Relaxed point defects in Hg2CdZnS4 (I-42m)

Each is one defect in a periodic cell, named by the atoms that it adds and removes. Nearby atoms may have rearranged, and its site needn't be the most stable one. Unless it was free, the lattice is the bulk crystal's, which may come from another functional.

One interstitial V atom (Cd6Hg12S24VZn6, charge +3, atomic moments summing to 1.8 μB), loosely relaxed in r2SCAN:
49
Lattice="2.891 -8.6731 -5.7564 2.891 8.6731 -5.7564 8.6731 -2.891 5.7564" pbc="T T T"
Hg 6.061 -2.675 -8.335
S 4.366 -1.35 -7.059
S 10.158 -1.273 -7.102
S 7.128 1.359 -7.088
S 4.476 4.448 -7.112
S 7.219 -4.475 -7.049
Zn 5.798 0.009 -5.778
Cd 3.101 2.837 -5.823
Cd 2.902 -8.625 -5.75
Zn 5.773 -5.776 -5.73
Cd 8.714 -2.846 -5.727
S 7.11 -7.102 -4.385
S 4.435 -4.406 -4.446
S 10.202 -4.429 -4.418
S 7.056 -1.427 -4.447
S 12.962 -1.276 -4.423
S 4.431 1.271 -4.386
S 10.26 1.399 -4.425
S 7.206 4.441 -4.447
S 4.389 7.112 -4.427
Hg 8.627 0.011 -3.216
Hg 5.547 3.095 -3.151
Hg 11.871 -3.076 -3.15
Hg 5.706 -8.623 -2.931
Hg 8.65 -5.766 -2.892
Hg 2.973 -5.739 -2.872
Hg 2.842 -0.077 -2.896
Hg 5.745 -2.94 -2.843
Hg 11.591 2.877 -2.846
Hg 8.405 5.615 -2.606
S 7.31 -4.253 -1.36
S 4.207 -1.569 -1.366
S 9.975 -7.273 -1.332
S 9.958 -1.454 -1.323
S 7.367 1.438 -1.3
S 1.612 1.497 -1.323
S 10.07 4.265 -1.331
Zn 8.669 -8.667 -0.005
Cd 5.817 -5.812 -0.045
Cd 11.52 -5.81 0.037
Zn 8.66 -2.997 -0.01
Zn 2.897 -2.884 0.01
Cd 5.558 -0.003 -0.004
V 8.668 -0.016 -0.013
Zn 8.69 2.972 -0.009
S 10.001 -4.265 1.341
S 7.361 -1.443 1.29
S 9.997 1.416 1.273
Hg 8.687 0.005 3.176

One interstitial V atom (Cd6Hg12S24VZn6, charge +1, atomic moments summing to 1.8 μB), relaxed in r2SCAN:
49
Lattice="2.891 -8.6731 -5.7564 2.891 8.6731 -5.7564 8.6731 -2.891 5.7564" pbc="T T T"
Hg 5.889 -2.886 -8.7
Hg 5.773 2.849 -8.668
S 4.475 -1.393 -7.166
S 7.186 1.334 -7.173
S 4.434 4.392 -7.154
S 7.157 -4.447 -7.116
S 10.224 -1.433 -7.111
Zn 5.865 -5.801 -5.769
Cd 8.73 -2.994 -5.771
Zn 5.841 -0.036 -5.836
Cd 2.94 2.815 -5.838
Zn 5.751 5.749 -5.785
Cd 8.53 2.872 -5.668
S 7.303 -7.246 -4.523
S 10.311 -4.601 -4.49
S 4.403 -4.493 -4.496
S 7.193 -1.401 -4.485
S 12.897 -1.375 -4.469
S 4.481 1.307 -4.484
S 10.223 1.368 -4.508
S 4.463 7.182 -4.464
S 7.01 4.418 -4.338
V 9.459 -6.682 -3.688
Hg 5.6 -2.771 -3.092
Hg 2.834 0.034 -3.025
Hg 8.734 -0.024 -2.96
Hg 5.866 -8.719 -2.896
Hg 11.596 -2.924 -2.907
Hg 5.76 2.781 -2.831
Hg 8.054 -5.091 -2.305
S 10.038 -7.329 -1.457
S 4.085 -1.541 -1.458
S 10.097 4.252 -1.464
S 10.024 -1.589 -1.393
S 7.372 1.451 -1.358
S 1.621 1.482 -1.308
S 6.739 -3.677 -0.86
Cd 5.786 -0.23 -0.205
Zn 8.649 -8.715 -0.063
Cd 11.588 -5.779 -0.086
Zn 8.831 2.858 -0.15
Zn 8.654 -2.749 0.102
S 10.012 -4.263 1.229
S 10.138 1.516 1.27
S 7.361 -1.355 1.479
Hg 8.73 -5.822 2.798
Hg 5.791 -2.91 2.769
Hg 8.929 0.042 2.97
Cd 8.659 -2.905 5.715

One interstitial V atom (Cd6Hg12S24VZn6, charge -1, atomic moments summing to 3.2 μB), loosely relaxed in r2SCAN:
49
Lattice="2.891 -8.6731 -5.7564 2.891 8.6731 -5.7564 8.6731 -2.891 5.7564" pbc="T T T"
Hg 8.584 0.005 -8.653
Hg 5.627 -2.927 -8.452
S 7.097 -4.485 -7.054
S 7.091 1.363 -7.054
S 4.443 4.415 -7.121
S 4.309 -1.329 -7.013
S 10.123 -1.291 -7.029
Cd 8.578 -2.864 -5.749
Zn 5.712 0.018 -5.74
Cd 2.945 2.954 -5.681
Zn 5.744 5.765 -5.723
Zn 5.825 -5.79 -5.588
Cd 14.351 -3.015 -5.572
S 4.435 -4.391 -4.39
S 10.148 -4.309 -4.404
S 7.032 -1.363 -4.4
S 12.856 -1.336 -4.385
S 4.414 1.385 -4.354
S 10.225 1.431 -4.425
S 7.209 4.516 -4.402
S 7.199 -7.116 -4.263
S 4.388 7.022 -4.291
Hg 8.62 0.064 -3.066
Hg 2.808 -0.038 -2.951
Hg 5.78 3.075 -2.953
Hg 9.066 -6.041 -2.887
Hg 2.906 -5.797 -2.931
Hg 5.846 -2.98 -2.751
Hg 11.528 2.919 -2.755
Hg 11.445 -2.717 -2.713
S 7.405 -4.47 -1.485
S 4.127 -1.642 -1.464
S 9.966 4.507 -1.529
S 10.227 -7.548 -1.337
S 7.297 1.572 -1.315
S 9.75 -1.282 -1.132
S 1.8 1.165 -0.855
Cd 5.411 0.121 -0.231
Zn 8.566 3.255 -0.182
Zn 8.536 -3.038 -0.093
Zn 8.68 -8.613 -0.011
Cd 11.474 -5.842 0.023
Cd 5.759 -5.74 -0.022
V 8.601 0.265 0.564
S 6.991 -1.577 0.849
S 10.192 2.047 0.942
S 9.926 -4.257 1.307
Hg 5.839 -2.433 2.836
Hg 9.429 -0.538 2.883

One interstitial V atom (Cd6Hg12S24VZn6, charge +5), loosely relaxed in r2SCAN:
49
Lattice="2.891 -8.6731 -5.7564 2.891 8.6731 -5.7564 8.6731 -2.891 5.7564" pbc="T T T"
Cd 5.837 0.006 -11.449
Hg 8.613 0.036 -8.651
Hg 6.08 -2.656 -8.235
S 7.215 -4.526 -7.062
S 4.322 -1.336 -7.078
S 7.161 1.371 -7.063
S 4.533 4.449 -7.103
S 10.154 -1.263 -7.047
Cd 3.138 2.848 -5.869
Cd 8.683 -2.888 -5.752
Zn 5.787 0.003 -5.829
Zn 5.766 -5.802 -5.722
Zn 5.786 5.797 -5.686
S 4.413 -4.402 -4.485
S 10.229 -4.437 -4.457
S 6.946 -1.522 -4.458
S 12.994 -1.247 -4.452
S 7.097 -7.111 -4.369
S 4.445 1.287 -4.433
S 10.346 1.495 -4.377
S 7.245 4.458 -4.433
S 4.393 7.086 -4.357
Hg 8.621 -0.009 -3.808
Hg 11.952 -3.099 -3.246
Hg 5.521 3.144 -3.218
Hg 8.592 -5.654 -3.011
Hg 2.936 -0.142 -3.028
Hg 3.014 -5.772 -2.875
Hg 5.632 -3.028 -2.758
Hg 11.658 2.962 -2.7
Hg 8.33 5.573 -2.512
Hg 11.572 -8.689 -2.018
S 9.882 -7.177 -1.37
S 7.334 -4.22 -1.367
S 4.174 -1.561 -1.344
S 9.857 -1.328 -1.313
S 7.462 1.299 -1.298
S 1.699 1.383 -1.337
S 10.055 4.262 -1.276
Zn 8.676 -8.628 0.008
Cd 5.853 -5.778 -0.046
Cd 11.48 -5.779 0.046
Zn 8.651 -2.971 -0.01
Cd 5.508 0.023 -0.021
V 8.666 -0.019 -0.029
Zn 8.69 2.93 -0.011
S 9.896 1.257 1.239
S 9.948 -4.248 1.342
S 7.45 -1.295 1.25

One interstitial V atom (Cd6Hg12S24VZn6, atomic moments summing to 2.5 μB), loosely relaxed in r2SCAN:
49
Lattice="2.891 -8.6731 -5.7564 2.891 8.6731 -5.7564 8.6731 -2.891 5.7564" pbc="T T T"
Hg 5.885 -2.899 -8.679
Hg 5.818 2.813 -8.673
S 4.439 4.363 -7.17
S 7.126 -4.467 -7.079
S 4.455 -1.432 -7.126
S 10.197 -1.407 -7.124
S 7.191 1.307 -7.139
Cd 8.731 -2.989 -5.79
Zn 5.837 -0.063 -5.818
Zn 11.566 -0.079 -5.808
Cd 2.942 2.793 -5.843
Zn 5.728 5.746 -5.79
Zn 5.896 -5.876 -5.709
Cd 8.532 2.88 -5.665
S 10.44 -4.482 -4.675
S 7.327 -7.282 -4.515
S 4.416 -4.507 -4.499
S 7.193 -1.421 -4.471
S 4.486 1.301 -4.472
S 10.223 1.343 -4.519
S 4.429 7.16 -4.457
S 12.908 -1.41 -4.427
S 6.982 4.421 -4.316
V 9.463 -6.497 -3.655
Hg 5.613 -2.802 -3.066
Hg 5.91 -8.65 -2.959
Hg 2.803 0.038 -3.04
Hg 8.74 -0.009 -2.956
Hg 11.574 -2.99 -2.901
Hg 5.755 2.788 -2.786
Hg 8.069 -4.878 -2.294
S 4.06 -1.542 -1.472
S 10.13 4.242 -1.545
S 9.999 -7.412 -1.418
S 10.024 -1.611 -1.396
S 7.368 1.429 -1.359
S 1.616 1.487 -1.304
S 6.601 -3.585 -0.738
Cd 5.776 -0.254 -0.171
Zn 8.88 2.842 -0.212
Cd 11.53 -5.868 -0.131
Zn 8.612 -2.753 0.096
S 10.024 -4.265 1.177
S 10.151 1.503 1.261
S 7.399 -1.33 1.486
Hg 5.787 -2.85 2.737
Hg 8.771 -5.831 2.756
Hg 8.926 0.094 3.005
Cd 8.647 -2.918 5.702

One interstitial V atom (Cd6Hg12S24VZn6, charge +2, atomic moments summing to 2.5 μB), loosely relaxed in r2SCAN:
49
Lattice="2.891 -8.6731 -5.7564 2.891 8.6731 -5.7564 8.6731 -2.891 5.7564" pbc="T T T"
Hg 5.939 -2.788 -8.459
S 7.203 -4.474 -7.057
S 4.367 -1.351 -7.066
S 10.169 -1.288 -7.096
S 7.128 1.355 -7.091
S 4.472 4.44 -7.116
Zn 5.793 -0.009 -5.789
Cd 3.084 2.835 -5.82
Cd 2.903 -8.637 -5.734
Zn 5.784 -5.779 -5.736
Cd 8.698 -2.866 -5.75
S 4.433 -4.404 -4.457
S 7.073 -1.419 -4.453
S 7.115 -7.111 -4.387
S 10.208 -4.416 -4.423
S 12.951 -1.279 -4.424
S 4.437 1.273 -4.404
S 10.251 1.402 -4.43
S 7.186 4.425 -4.447
S 4.407 7.12 -4.43
Hg 8.641 0 -3.172
Hg 11.808 -3.021 -3.083
Hg 5.629 3.005 -3.056
Hg 5.718 -8.645 -2.921
Hg 8.658 -5.755 -2.905
Hg 2.98 -5.742 -2.881
Hg 5.747 -2.92 -2.855
Hg 2.856 -0.057 -2.905
Hg 11.585 2.884 -2.844
Hg 8.448 5.653 -2.678
S 7.304 -4.253 -1.37
S 4.213 -1.563 -1.365
S 9.98 -7.272 -1.338
S 9.956 -1.469 -1.324
S 1.598 1.497 -1.322
S 7.372 1.464 -1.302
S 10.066 4.277 -1.337
Zn 8.668 -8.659 -0.007
Cd 5.807 -5.803 -0.044
Cd 11.517 -5.788 0.031
Zn 8.642 -2.981 -0.014
Zn 2.894 -2.886 0.009
Cd 5.598 -0.002 -0.006
Zn 8.697 2.981 -0.01
V 8.703 0.027 0.077
S 9.99 -4.256 1.34
S 7.32 -1.496 1.32
S 10.06 1.497 1.334
Hg 8.672 -0.011 3.146

One interstitial V atom (Cd6Hg12S24VZn6, charge +4, atomic moments summing to 0.9 μB), loosely relaxed in r2SCAN:
49
Lattice="2.891 -8.6731 -5.7564 2.891 8.6731 -5.7564 8.6731 -2.891 5.7564" pbc="T T T"
Hg 6.089 -2.639 -8.284
S 7.219 -4.486 -7.052
S 4.35 -1.341 -7.059
S 10.153 -1.268 -7.076
S 7.149 1.356 -7.069
S 4.505 4.447 -7.103
Zn 5.797 0.009 -5.786
Cd 3.125 2.835 -5.842
Cd 2.924 -8.626 -5.736
Zn 5.756 -5.772 -5.735
Cd 8.701 -2.859 -5.724
Zn 5.791 5.792 -5.719
S 4.414 -4.405 -4.46
S 7.094 -7.094 -4.389
S 10.21 -4.434 -4.427
S 7 -1.476 -4.435
S 12.981 -1.263 -4.431
S 4.438 1.276 -4.395
S 10.311 1.441 -4.396
S 7.227 4.45 -4.437
S 4.39 7.11 -4.408
Hg 8.638 -0.011 -3.452
Hg 11.922 -3.099 -3.203
Hg 5.525 3.13 -3.185
Hg 5.72 -8.627 -2.922
Hg 2.997 -5.76 -2.859
Hg 8.616 -5.721 -2.934
Hg 2.875 -0.105 -2.941
Hg 5.683 -2.99 -2.799
Hg 11.633 2.916 -2.781
Hg 8.357 5.578 -2.54
S 9.934 -7.239 -1.355
S 7.31 -4.244 -1.353
S 4.194 -1.564 -1.351
S 9.904 -1.39 -1.317
S 7.428 1.368 -1.303
S 1.641 1.466 -1.345
S 10.071 4.262 -1.301
Zn 8.675 -8.657 0.002
Cd 5.834 -5.809 -0.033
Cd 11.502 -5.806 0.031
Zn 8.658 -2.995 -0.014
Cd 5.531 0.024 -0.019
V 8.669 -0.019 -0.029
Zn 8.685 2.961 -0.008
S 9.941 1.334 1.245
S 9.987 -4.258 1.333
S 7.404 -1.368 1.255
Hg 8.657 -0.021 3.335
